Relaxed point defects in BeZn3O4 (I-42m)

Each is one defect in a periodic cell, named by the atoms that it adds and removes. Nearby atoms may have rearranged, and its site needn't be the most stable one. Unless it was free, the lattice is the bulk crystal's, which may come from another functional.

Be in place of one O atom (Be11O39Zn30, charge +3, atomic moments summing to 0.6 μB), relaxed in r2SCAN:
80
Lattice="-4.3747 0 8.6166 -8.7494 4.3747 0 -6.562 -6.562 -4.3083" pbc="T T T"
O -12.079 -3.052 -3.409
Zn -10.973 -4.347 -2.153
Zn -8.712 -2.172 -2.156
Zn -6.554 -4.302 -2.07
Zn -10.895 0.016 -2.093
Zn -13.179 -2.048 -1.972
O -7.796 -5.316 -0.988
O -14.117 -3.368 -0.979
O -9.739 -3.373 -1.016
O -5.328 -3.397 -0.908
O -12.138 -0.903 -0.888
O -7.797 -0.938 -0.948
O -3.384 -0.94 -0.912
O -9.676 1.021 -0.919
Be -8.782 -4.317 -0.052
Be -13.15 -4.348 -0.003
Zn -15.325 -2.155 0.003
Zn -10.929 -2.195 0.041
Zn -6.576 -2.149 0.036
Be -8.776 -0.016 0.031
Be -4.364 -0.005 0.025
Zn -6.583 1.877 0.042
Zn -10.991 2.146 0.048
Be -13.134 0.031 0.079
O -9.792 -5.254 0.875
O -12.199 -3.397 0.961
O -7.825 -3.408 0.956
O -9.732 -0.963 0.975
O -14.129 -0.946 1.007
O -5.341 -0.94 0.989
O -7.853 0.916 1.037
O -12.191 0.964 1.032
O -3.452 1.011 0.968
O -9.715 3.442 0.962
Zn -17.554 -2.137 1.829
Zn -10.975 -4.346 2.143
Zn -13.119 -2.165 2.165
Zn -8.766 -2.168 2.157
Zn -4.407 -2.179 2.2
Zn -10.948 -0.017 2.188
Zn -6.587 -0.041 2.211
Zn -2.238 0.023 2.157
Zn -15.343 0.055 2.15
Zn -8.785 2.196 2.183
O -11.903 -5.612 3.34
O -5.653 1.281 3.31
O -9.993 -3.169 3.36
O -14.369 -3.124 3.372
O -16.451 -1.27 3.418
O -7.543 -1.254 3.393
O -11.902 -1.247 3.386
O -14.389 1.206 3.39
O -9.997 1.229 3.355
O -11.911 3.17 3.364
Be -17.362 -2.274 4.201
Zn -4.439 0.038 4.238
Zn -13.132 -4.371 4.324
Be -15.176 -2.154 4.33
Be -10.939 -2.192 4.327
Be -6.553 -2.166 4.347
Zn -13.099 0.015 4.303
Zn -8.778 0.003 4.315
Be -10.942 2.184 4.291
Zn -8.728 -4.133 4.399
O -7.544 1.253 5.248
O -11.868 -3.197 5.283
O -9.969 -1.259 5.283
O -14.351 -1.209 5.288
O -5.575 -1.186 5.293
O -11.879 1.243 5.29
O -9.96 3.137 5.254
O -7.469 -3.094 5.372
Zn -10.935 -0.034 6.44
Zn -6.633 0.015 6.424
Zn -13.158 2.125 6.399
Zn -8.753 -2.141 6.537
Zn -8.74 2.196 6.463
O -9.682 0.933 7.629
O -12.014 3.586 7.81
Be -4.645 -0.19 8.423

One interstitial Be atom (Be21O80Zn60, charge +2), relaxed in r2SCAN:
161
Lattice="8.7494 4.3747 -8.6166 4.3747 -8.7494 -8.6166 -4.3747 8.7494 -8.6166" pbc="T T T"
O 5.631 3.119 -22.519
O 7.547 5.612 -22.483
Be 6.584 2.199 -21.513
Be 6.57 6.557 -21.537
O 5.611 1.222 -20.589
O 10.016 1.245 -20.553
O 7.534 3.156 -20.567
O 5.615 5.582 -20.591
Zn 6.565 0.002 -19.376
Zn 4.388 2.178 -19.378
Zn 8.759 2.192 -19.376
Zn 6.569 4.371 -19.375
Zn 4.407 6.551 -19.409
O 3.444 5.294 -18.252
O 5.328 -0.953 -18.194
O 9.722 -0.954 -18.199
O 3.403 0.955 -18.2
O 7.8 0.958 -18.194
O 5.346 3.406 -18.183
O 7.792 5.343 -18.189
O 5.309 7.803 -18.189
Zn 6.554 -2.171 -17.228
Zn 10.93 -2.2 -17.242
Be 0.016 0.024 -17.233
Be 4.369 0.004 -17.235
Be 8.758 0 -17.236
Zn 2.194 2.201 -17.245
Zn 6.573 2.177 -17.23
Be 4.39 4.364 -17.244
Zn 2.181 6.291 -17.233
Zn 6.582 6.571 -17.234
Be 4.456 8.753 -17.23
O 9.715 -3.435 -16.276
O 3.414 -0.96 -16.271
O 7.801 -0.958 -16.274
O 0.972 0.976 -16.292
O 5.328 0.961 -16.275
O 9.713 0.964 -16.271
O 3.411 3.437 -16.281
O 7.783 3.427 -16.274
O 5.299 5.384 -16.293
O 3.239 7.86 -16.342
O 5.315 9.704 -16.274
O 0.918 5.292 -16.219
O 3.459 12.209 -16.219
Zn 4.389 -2.188 -15.088
Zn 8.749 -2.197 -15.091
Zn 2.185 0.014 -15.091
Zn 6.566 0.004 -15.096
Zn 10.936 -0.012 -15.089
Zn 0.001 2.189 -15.089
Zn 4.378 2.2 -15.094
Zn 8.738 2.193 -15.089
Zn 6.551 4.404 -15.106
Zn 4.354 6.572 -15.079
Zn 10.938 -4.33 -15.034
Zn 2.191 4.332 -15.039
Zn 4.421 10.958 -15.049
Zn 2.188 8.753 -14.794
O 7.53 -3.179 -13.908
O 3.167 -3.136 -13.878
O 1.266 -1.212 -13.862
O 5.617 -1.229 -13.888
O 9.99 -1.248 -13.899
O 7.512 1.233 -13.887
O 3.135 1.252 -13.902
O 1.205 3.141 -13.869
O 5.598 3.18 -13.91
O 3.122 5.633 -13.906
O 7.511 5.613 -13.896
O 5.583 7.542 -13.922
O 1.162 7.494 -13.835
O 3.218 10.007 -13.833
Be 6.581 -2.214 -12.962
Zn 4.342 -0.003 -12.996
Zn 8.785 0.007 -12.993
Be 6.546 2.217 -12.963
Zn 4.391 -4.381 -12.936
Zn 8.765 -4.391 -12.937
Be 2.221 -2.178 -12.904
Zn 0.018 0.007 -12.906
Be 2.182 2.197 -12.923
Zn -0.014 4.372 -12.91
Zn 4.365 4.394 -12.943
Zn 8.734 4.383 -12.937
Be 2.17 6.552 -12.898
Be 6.552 6.58 -12.947
Zn -0.052 8.749 -12.856
Zn 4.431 8.748 -12.855
O 7.548 -5.634 -11.989
O 5.629 -3.141 -11.962
O 7.577 -1.263 -12.02
O 5.549 1.269 -12.02
O -1.241 3.145 -11.95
O 7.498 3.144 -11.962
O 3.137 3.174 -11.979
O 1.218 5.596 -11.953
O 5.578 5.636 -11.992
O 3.142 7.529 -11.972
O 3.193 -1.217 -11.934
O 1.245 1.236 -11.95
O 9.935 1.22 -11.933
O -1.262 7.505 -11.938
Zn 6.563 0.003 -11.057
Zn 4.377 -6.559 -10.793
Zn 2.219 -4.37 -10.753
Zn 6.567 -4.432 -10.824
Zn 4.413 -2.198 -10.777
Zn 2.179 -0.002 -10.771
Zn 0.002 2.192 -10.772
Zn 4.342 2.205 -10.795
Zn 8.714 2.201 -10.777
Zn -2.177 4.382 -10.77
Zn 2.181 4.383 -10.761
Zn 6.56 4.433 -10.825
Zn -0.004 6.563 -10.758
Zn 4.365 6.573 -10.762
Zn -2.215 8.744 -10.755
O 5.33 -5.323 -9.591
O 3.452 -3.376 -9.567
O 0.967 -0.951 -9.569
O 3.442 0.952 -9.573
O 0.961 3.413 -9.571
O 5.303 3.462 -9.637
O -0.964 5.332 -9.568
O 3.404 5.348 -9.565
O 7.794 5.328 -9.593
O -3.45 7.754 -9.567
O 5.51 -0.889 -9.511
O 7.612 0.896 -9.513
Be 4.359 -4.395 -8.615
Zn 2.173 -2.19 -8.619
Be -0.001 0.005 -8.615
Be 4.296 -0.004 -8.62
Be 6.564 0.005 -8.618
Zn 2.171 2.183 -8.616
Zn 6.564 2.467 -8.616
Be 0.004 4.375 -8.614
Be 4.359 4.391 -8.625
Zn -2.173 6.568 -8.617
O 3.403 -5.348 -7.673
O 3.437 -0.951 -7.661
O 5.516 0.895 -7.722
O 0.962 0.959 -7.653
O -0.959 3.421 -7.653
O 3.451 3.371 -7.672
O 0.968 5.327 -7.657
Zn 2.162 -0.014 -6.457
Zn 0.002 2.189 -6.464
Zn 4.399 2.182 -6.46
Zn 2.196 4.349 -6.486
Zn -2.157 4.394 -6.454
Zn 4.331 -2.204 -6.435
O 1.212 -1.233 -5.262
O 3.171 1.209 -5.304
O 1.241 3.139 -5.276
O 3.112 -3.159 -5.249
Be 2.157 -2.194 -4.289
Be 2.201 2.17 -4.329
O 1.233 1.219 -3.362
O -1.23 3.157 -3.362

One Zn vacancy (Be20O80Zn59, charge -2), relaxed in r2SCAN:
159
Lattice="8.7494 4.3747 -8.6166 4.3747 -8.7494 -8.6166 -4.3747 8.7494 -8.6166" pbc="T T T"
O 7.375 5.747 -22.561
O 5.562 3.1 -22.507
Be 6.519 6.6 -21.57
Be 6.522 2.139 -21.513
O 5.523 1.134 -20.598
O 10.019 1.182 -20.574
O 5.564 5.629 -20.582
O 7.372 2.993 -20.517
Zn 8.757 2.238 -19.497
Zn 6.619 4.376 -19.496
Zn 6.573 0.011 -19.391
Zn 10.943 -0.033 -19.368
Zn 4.403 2.185 -19.392
Zn 4.37 6.576 -19.382
O 5.339 -0.958 -18.19
O 9.73 -0.995 -18.167
O 7.83 0.946 -18.216
O 3.419 0.966 -18.189
O 5.341 3.437 -18.214
O 3.417 5.337 -18.191
O 7.786 5.336 -18.226
O 5.322 7.804 -18.186
Zn 6.591 2.197 -17.309
Be 8.749 4.371 -17.279
Zn 6.575 6.563 -17.27
Zn 10.949 -2.222 -17.155
Be 0.001 -0.003 -17.186
Be 4.379 0.007 -17.225
Be 8.76 -0.009 -17.241
Zn 2.192 2.171 -17.196
Be 4.393 4.377 -17.248
Zn 2.188 6.557 -17.233
Be 4.368 8.763 -17.217
O 7.794 -0.967 -16.274
O 5.365 0.977 -16.297
O 9.718 0.953 -16.277
O 3.433 3.423 -16.279
O 7.8 3.414 -16.298
O 0.967 5.329 -16.275
O 5.345 5.347 -16.283
O 3.407 7.787 -16.275
O 5.307 9.713 -16.252
O 9.698 -3.46 -16.248
O 3.424 -0.922 -16.249
O 0.965 0.961 -16.239
O 3.411 12.158 -16.239
Zn 4.358 -2.18 -15.075
Zn 8.765 -2.201 -15.074
Zn 6.565 0 -15.093
Zn 10.937 -0.029 -15.076
Zn 4.404 2.191 -15.097
Zn 8.745 2.177 -15.102
Zn 2.205 4.377 -15.083
Zn 6.584 4.385 -15.111
Zn 4.391 6.578 -15.089
Zn 2.168 8.739 -15.083
Zn 10.991 -4.384 -14.965
Zn 2.133 0.004 -14.966
Zn 0.005 2.129 -14.969
Zn 4.37 10.99 -14.968
O 3.234 -3.229 -13.868
O 7.513 -3.158 -13.887
O 1.375 -1.378 -13.945
O 5.612 -1.225 -13.887
O 9.891 -1.153 -13.868
O 3.189 1.268 -13.89
O 7.501 1.252 -13.897
O 1.259 3.184 -13.882
O 5.624 3.173 -13.904
O 3.16 5.622 -13.899
O 7.535 5.603 -13.892
O 1.215 7.492 -13.899
O 5.617 7.517 -13.88
O 3.117 9.933 -13.883
Be 2.231 -2.23 -12.953
Zn 4.423 -4.423 -12.9
Zn 8.76 -4.383 -12.928
Be 6.562 -2.192 -12.923
Zn 4.366 0.001 -12.928
Zn 8.7 0.04 -12.902
Be 2.229 2.227 -12.896
Be 6.553 2.206 -12.928
Zn -0.004 4.363 -12.921
Zn 4.419 4.42 -12.946
Zn 8.748 4.37 -12.925
Be 2.188 6.558 -12.925
Be 6.584 6.567 -12.92
Zn -0.044 8.694 -12.95
Zn 4.379 8.754 -12.92
O 7.522 -5.622 -11.97
O 3.186 -1.263 -11.966
O 7.498 -1.22 -11.95
O 5.603 1.238 -11.969
O -1.27 3.187 -11.958
O 3.227 3.23 -11.979
O 7.517 3.157 -11.956
O 1.221 5.608 -11.962
O 5.631 5.619 -11.951
O -1.256 7.497 -11.952
O 3.154 7.508 -11.962
O 5.628 -3.164 -11.95
O 9.946 1.246 -11.945
O 1.377 1.372 -11.902
Zn 2.131 -0.01 -10.879
Zn -0.007 2.129 -10.885
Zn 6.585 -4.398 -10.761
Zn 4.382 -2.21 -10.767
Zn 6.542 0.012 -10.76
Zn 4.351 2.18 -10.772
Zn -2.195 4.402 -10.752
Zn 2.178 4.356 -10.775
Zn -0.002 6.564 -10.756
Zn 4.377 6.555 -10.755
Zn 4.39 -6.589 -10.739
Zn 8.735 2.206 -10.738
Zn 6.555 4.375 -10.746
Zn -2.18 8.742 -10.747
O 5.351 -5.348 -9.566
O 3.427 -3.437 -9.57
O 0.964 -0.968 -9.608
O 5.333 -0.972 -9.574
O 3.408 0.929 -9.596
O 7.774 0.966 -9.566
O 0.918 3.422 -9.6
O 5.332 3.401 -9.571
O 3.412 5.326 -9.573
O 7.793 5.319 -9.551
O -0.981 5.363 -9.552
O -3.418 7.798 -9.551
Zn 2.174 -2.195 -8.652
Zn 2.156 2.171 -8.692
Be 4.381 -4.397 -8.601
Be 4.356 -0.011 -8.632
Zn 6.559 2.197 -8.578
Be -0.012 4.376 -8.625
Be 4.37 4.359 -8.608
Zn 2.188 6.557 -8.616
Zn -2.2 6.588 -8.539
O 3.405 -0.98 -7.665
O 5.316 0.944 -7.663
O 0.947 0.953 -7.681
O -0.97 3.416 -7.66
O 3.383 3.39 -7.68
O 0.953 5.335 -7.658
O 3.44 -5.344 -7.635
Zn 4.358 -2.214 -6.473
Zn 2.164 -0.019 -6.494
Zn 0.002 2.191 -6.485
Zn 4.346 2.176 -6.48
Zn -2.192 4.398 -6.459
Zn 2.182 4.369 -6.477
O 3.132 -3.151 -5.264
O 1.214 -1.236 -5.276
O 3.125 1.194 -5.289
O 1.248 3.115 -5.281
Be 2.164 -2.2 -4.304
Be 2.196 2.16 -4.313
O 1.232 1.209 -3.341
O -1.199 3.121 -3.327
